Relaxed structures from a DFT study of these cases:
- the reaction Ni(OCH3)* + Cl* + CH3OH(g) → Ni(OCH3)2* + HCl(g) at a top Ni atom (originally bonded to 5 Cl) on NiCl2(10-14)
- the reaction Ni(OCH3)2* → Ni vacancy + Ni(OCH3)2(g) at a top Ni atom (originally bonded to 5 Cl) on NiCl2(10-14)
- the reaction Ni* + 2 Cl* → Ni vacancy + NiCl2(g) at a top Ni atom (originally bonded to 5 Cl) on NiCl2(10-14)
- the reaction Ni* + 2 Cl* + 2 CH3OH(g) → Ni vacancy + Ni(OCH3)2(g) + 2 HCl(g) at a top Ni atom (originally bonded to 5 Cl) on NiCl2(10-14)
- the etch reaction NiCl2(s) + 2 CH3OH(g) → Ni(OCH3)2(g) + 2 HCl(g) of bulk NiCl2 (R-3m)
- a top Ni atom (originally bonded to 5 Cl) carrying 1 OCH3 (the surface has 1 Cl fewer) on NiCl2(10-14)
- a top Ni atom (originally bonded to 5 Cl) carrying 2 OCH3 (the surface has 2 Cl fewer) on NiCl2(10-14)

They can include metastable forms and reference structures, such as a clean host or a free molecule. Learned potentials proposed many of the starting structures, and made any amorphous part.

A slab (2 C, 46 Cl, 6 H, 24 Ni and 2 O atoms, net moment 48 μB), relaxed in r2SCAN+rVV10 with the first 18 atoms held:
80
Lattice="12.4831 0 0 -4.6805 11.5724 0 0 0 27.5" pbc="T T F"
Cl 9.55 1.821 6
Cl 6.689 3.749 6
Cl 3.828 5.678 6
Cl 0.968 7.607 6
Cl -1.893 9.536 6
Cl 7.73 11.464 6
Cl 4.924 1.132 6.312
Cl 2.064 3.06 6.312
Cl -0.797 4.989 6.312
Cl 8.825 6.918 6.312
Cl 5.965 8.847 6.312
Cl 3.104 10.775 6.312
Ni 7.295 1.563 6.384
Ni 4.435 3.492 6.384
Ni 1.574 5.42 6.384
Ni -1.287 7.349 6.384
Ni 8.336 9.278 6.384
Ni 5.475 11.207 6.384
Ni 4.862 1.041 8.721
Cl 7.22 1.447 8.699
Ni 2.002 2.975 8.721
Cl 4.36 3.381 8.7
Cl 9.283 4.508 8.739
Ni -0.86 4.906 8.719
Cl 1.501 5.316 8.702
Cl 6.419 6.432 8.75
Ni 8.772 6.827 8.719
Cl -1.355 7.25 8.701
Ni 5.909 8.757 8.721
Cl 8.266 9.172 8.702
Ni 3.044 10.681 8.718
Cl 5.402 11.096 8.7
Cl 2.512 0.642 8.773
Cl -0.344 2.575 8.754
Cl 3.554 8.353 8.77
Cl 0.689 10.28 8.766
Cl 4.825 0.98 11.117
Cl 9.728 2.066 11.135
Ni -0.404 2.523 11.139
Cl 1.961 2.923 11.11
Cl 6.849 4.01 11.122
Ni 9.213 4.407 11.145
Cl -0.914 4.845 11.111
Ni 6.389 6.356 11.137
Cl 8.733 6.756 11.111
Cl 5.876 8.695 11.109
Cl 3.005 10.621 11.111
Cl 0.109 0.187 11.206
Ni 2.464 0.599 11.164
Cl 4.031 5.952 11.2
Cl 1.163 7.882 11.225
Ni 3.531 8.29 11.163
Cl -1.714 9.822 11.227
Ni 0.65 10.221 11.151
O 9.039 4.158 13.136
Ni 7.012 3.911 13.438
Ni 0.001 0.163 13.525
Ni 9.592 2.2 13.455
Cl -0.471 2.531 13.535
Ni 4.049 5.842 13.52
Cl 6.415 6.284 13.536
Ni 1.166 7.819 13.547
Cl 2.411 0.569 13.577
Cl 3.527 8.23 13.575
Ni -1.77 9.801 13.551
Cl 0.613 10.172 13.55
H 7.342 0.26 13.719
Cl 4.711 3.674 13.923
H -1.759 5.074 13.921
Cl 1.778 5.623 13.942
H 9.255 6.071 13.905
Cl 8.451 9.546 13.945
O 7.759 2.25 14.048
Cl 5.545 11.552 13.953
C 9.644 5.065 14.06
Cl -1.073 7.671 14.092
H 5.964 1.252 14.243
C 7.034 1.078 14.37
H 9.417 4.748 15.084
H 7.226 0.786 15.408

A slab (2 C, 46 Cl, 6 H, 24 Ni and 2 O atoms, net moment 48 μB), relaxed in r2SCAN+rVV10 with the first 18 atoms held:
80
Lattice="12.4831 0 0 -4.6805 11.5724 0 0 0 27.5" pbc="T T F"
Cl 9.55 1.821 6
Cl 6.689 3.749 6
Cl 3.828 5.678 6
Cl 0.968 7.607 6
Cl -1.893 9.536 6
Cl 7.73 11.464 6
Cl 4.924 1.132 6.312
Cl 2.064 3.06 6.312
Cl -0.797 4.989 6.312
Cl 8.825 6.918 6.312
Cl 5.965 8.847 6.312
Cl 3.104 10.775 6.312
Ni 7.295 1.563 6.384
Ni 4.435 3.492 6.384
Ni 1.574 5.42 6.384
Ni -1.287 7.349 6.384
Ni 8.336 9.278 6.384
Ni 5.475 11.207 6.384
Ni 4.866 1.048 8.722
Cl 7.229 1.446 8.698
Ni 2.011 2.988 8.716
Cl 4.371 3.391 8.694
Ni -0.866 4.914 8.721
Cl 1.499 5.328 8.699
Ni 8.77 6.819 8.727
Cl -1.361 7.254 8.703
Ni 5.907 8.752 8.719
Cl 8.264 9.165 8.709
Ni 3.041 10.679 8.711
Cl 5.405 11.089 8.701
Cl 2.514 0.656 8.785
Cl -0.338 2.589 8.755
Cl 9.28 4.5 8.763
Cl 6.416 6.427 8.753
Cl 3.551 8.348 8.76
Cl 0.684 10.286 8.777
Cl 4.843 1.007 11.109
Ni -0.365 2.569 11.139
Cl 1.99 2.968 11.094
Cl 6.845 3.982 11.113
Cl -0.929 4.875 11.111
Ni 6.379 6.333 11.135
Cl 8.718 6.729 11.132
Ni 3.512 8.277 11.147
Cl 5.862 8.678 11.116
Cl 3.008 10.612 11.094
Ni 2.488 0.639 11.183
Cl 9.781 2.048 11.162
Ni 9.204 4.37 11.188
Cl 4.017 5.942 11.183
Cl 1.146 7.898 11.227
Ni 0.653 10.249 11.171
Cl 0.135 0.239 11.257
Cl -1.708 9.86 11.263
O 8.997 4.057 13.197
H 4.483 10.745 13.291
Ni 6.948 3.845 13.416
Ni 9.775 2.117 13.482
Cl -0.365 2.703 13.525
Ni 3.996 5.809 13.5
Cl 6.389 6.238 13.535
Ni 1.129 7.85 13.548
Ni 0.026 0.337 13.585
Cl 2.469 0.653 13.588
Cl 3.496 8.175 13.57
Ni -1.749 9.894 13.587
Cl 0.676 10.239 13.571
Cl 4.656 3.648 13.888
Cl 1.717 5.631 13.918
H 9.155 6.002 13.927
O 10.632 0.432 14.026
Cl 7.551 1.703 13.983
H -1.83 5.053 13.955
Cl 8.46 9.689 14.023
C 9.574 5.01 14.101
Cl -1.108 7.729 14.075
C 5.152 10.837 14.148
H 5.784 9.949 14.197
H 9.364 4.708 15.133
H 4.545 10.891 15.057

A slab (2 C, 46 Cl, 6 H, 24 Ni and 2 O atoms, net moment 48 μB), relaxed in r2SCAN+rVV10 with the first 18 atoms held:
80
Lattice="12.4831 0 0 -4.6805 11.5724 0 0 0 27.5" pbc="T T F"
Cl 9.55 1.821 6
Cl 6.689 3.749 6
Cl 3.828 5.678 6
Cl 0.968 7.607 6
Cl -1.893 9.536 6
Cl 7.73 11.464 6
Cl 4.924 1.132 6.312
Cl 2.064 3.06 6.312
Cl -0.797 4.989 6.312
Cl 8.825 6.918 6.312
Cl 5.965 8.847 6.312
Cl 3.104 10.775 6.312
Ni 7.295 1.563 6.384
Ni 4.435 3.492 6.384
Ni 1.574 5.42 6.384
Ni -1.287 7.349 6.384
Ni 8.336 9.278 6.384
Ni 5.475 11.207 6.384
Ni 4.863 1.053 8.718
Cl 7.218 1.46 8.693
Cl -0.347 2.573 8.737
Ni 1.99 2.977 8.719
Cl 4.347 3.394 8.7
Cl 9.277 4.5 8.737
Ni -0.864 4.89 8.725
Cl 1.493 5.318 8.71
Ni 8.776 6.818 8.72
Cl -1.351 7.236 8.71
Ni 5.915 8.761 8.718
Cl 8.278 9.16 8.7
Ni 3.049 10.694 8.721
Cl 5.409 11.095 8.693
Cl 2.519 0.646 8.752
Cl 6.416 6.434 8.754
Cl 3.558 8.364 8.788
Cl 0.698 10.292 8.789
Cl 9.683 2.017 11.048
Cl 0.125 0.115 11.109
Ni 2.465 0.6 11.132
Cl 4.817 1.026 11.104
Ni -0.444 2.437 11.144
Cl 1.917 2.913 11.115
Cl 6.821 4.016 11.11
Ni 9.187 4.357 11.143
Cl -0.938 4.779 11.144
Ni 6.394 6.369 11.134
Cl 8.744 6.725 11.117
Cl 5.905 8.709 11.105
Cl 3.031 10.666 11.109
Cl 4.028 5.998 11.248
Ni 3.553 8.343 11.18
Cl -1.67 9.841 11.249
Ni 0.681 10.281 11.181
Cl 1.189 7.937 11.299
O -0.668 2.167 13.149
O 9.021 4.049 13.15
Ni 9.706 2.052 13.348
Ni -0.025 0.191 13.41
Ni 6.949 3.903 13.411
Cl 2.375 0.638 13.537
Cl 6.459 6.3 13.538
Ni 4.087 5.958 13.569
Ni 1.226 7.991 13.623
Cl 3.603 8.353 13.585
Ni -1.73 9.882 13.57
Cl 0.672 10.332 13.586
H -1.845 5.215 13.739
H -0.252 4.093 13.811
Cl 4.663 3.762 13.942
Cl 8.502 9.591 13.942
Cl 7.49 1.77 13.962
H 1.085 2.957 13.954
C 0.003 3.063 14.045
C 9.613 5.009 14.036
H 9.062 5.951 14.002
Cl 5.598 11.468 13.972
Cl 1.851 5.821 14.123
Cl -1.017 7.761 14.131
H -0.292 2.84 15.077
H 9.6 4.624 15.061

A slab (2 C, 46 Cl, 6 H, 24 Ni and 2 O atoms, net moment 48 μB), relaxed in r2SCAN+rVV10 with the first 18 atoms held:
80
Lattice="12.4831 0 0 -4.6805 11.5724 0 0 0 27.5" pbc="T T F"
Cl 9.55 1.821 6
Cl 6.689 3.749 6
Cl 3.828 5.678 6
Cl 0.968 7.607 6
Cl -1.893 9.536 6
Cl 7.73 11.464 6
Cl 4.924 1.132 6.312
Cl 2.064 3.06 6.312
Cl -0.797 4.989 6.312
Cl 8.825 6.918 6.312
Cl 5.965 8.847 6.312
Cl 3.104 10.775 6.312
Ni 7.295 1.563 6.384
Ni 4.435 3.492 6.384
Ni 1.574 5.42 6.384
Ni -1.287 7.349 6.384
Ni 8.336 9.278 6.384
Ni 5.475 11.207 6.384
Ni 4.863 1.054 8.718
Cl 7.218 1.46 8.693
Cl -0.347 2.574 8.738
Ni 1.99 2.977 8.719
Cl 4.348 3.394 8.7
Cl 9.278 4.501 8.738
Ni -0.864 4.89 8.726
Cl 1.493 5.319 8.71
Ni 8.776 6.819 8.719
Cl -1.35 7.235 8.71
Ni 5.915 8.761 8.718
Cl 8.278 9.161 8.7
Ni 3.05 10.694 8.721
Cl 5.409 11.096 8.693
Cl 2.519 0.646 8.753
Cl 6.416 6.434 8.753
Cl 3.557 8.364 8.788
Cl 0.699 10.292 8.788
Cl 9.683 2.018 11.05
Cl 0.124 0.115 11.109
Ni 2.466 0.6 11.134
Cl 4.819 1.025 11.104
Ni -0.444 2.437 11.145
Cl 1.917 2.913 11.115
Cl 6.821 4.016 11.109
Ni 9.187 4.359 11.144
Cl -0.939 4.779 11.145
Ni 6.393 6.369 11.134
Cl 8.744 6.726 11.116
Cl 5.905 8.709 11.104
Cl 3.03 10.666 11.109
Cl 4.028 5.999 11.247
Ni 3.554 8.343 11.18
Cl -1.67 9.841 11.248
Ni 0.681 10.28 11.18
Cl 1.19 7.936 11.299
O -0.669 2.166 13.15
O 9.021 4.05 13.15
Ni 9.707 2.053 13.348
Ni -0.026 0.191 13.411
Ni 6.949 3.905 13.411
Cl 2.379 0.637 13.537
Cl 6.459 6.301 13.537
Ni 4.087 5.958 13.568
Ni 1.226 7.989 13.623
Cl 3.603 8.352 13.585
Ni -1.73 9.882 13.569
Cl 0.671 10.33 13.585
H -0.237 4.096 13.793
H -1.84 5.195 13.766
Cl 4.664 3.762 13.943
Cl 8.501 9.593 13.943
Cl 7.492 1.773 13.966
H 1.084 2.946 13.966
C 0.003 3.065 14.043
C 9.607 5.011 14.039
H 9.074 5.961 13.983
Cl 5.596 11.467 13.966
Cl 1.851 5.821 14.125
Cl -1.018 7.759 14.129
H -0.307 2.86 15.074
H 9.563 4.637 15.068

A molecule (2 C, 6 H, 1 Ni and 2 O atoms, net moment 2 μB), relaxed in r2SCAN+rVV10:
11
pbc="F F F"
Ni 0.009 0.013 -0.031
O 1.277 -1.096 -0.161
C 2.582 -1.475 0.13
H 3.112 -1.738 -0.792
H 3.132 -0.669 0.627
H 2.585 -2.352 0.786
O -1.261 1.119 0.11
C -2.584 1.472 -0.122
H -2.989 0.947 -0.994
H -3.204 1.228 0.748
H -2.658 2.55 -0.302

A molecule (2 C, 6 H, 1 Ni and 2 O atoms), relaxed in r2SCAN+rVV10:
11
pbc="F F F"
Ni -0.972 -0.385 -0.052
O -0.346 -0.691 1.491
C -0.118 0.298 2.462
H 0.884 0.722 2.333
H -0.857 1.104 2.451
H -0.141 -0.192 3.442
O -0.586 0.323 -1.541
C 0.345 -0.208 -2.45
H 0.356 -1.301 -2.48
H 0.086 0.172 -3.445
H 1.349 0.16 -2.211
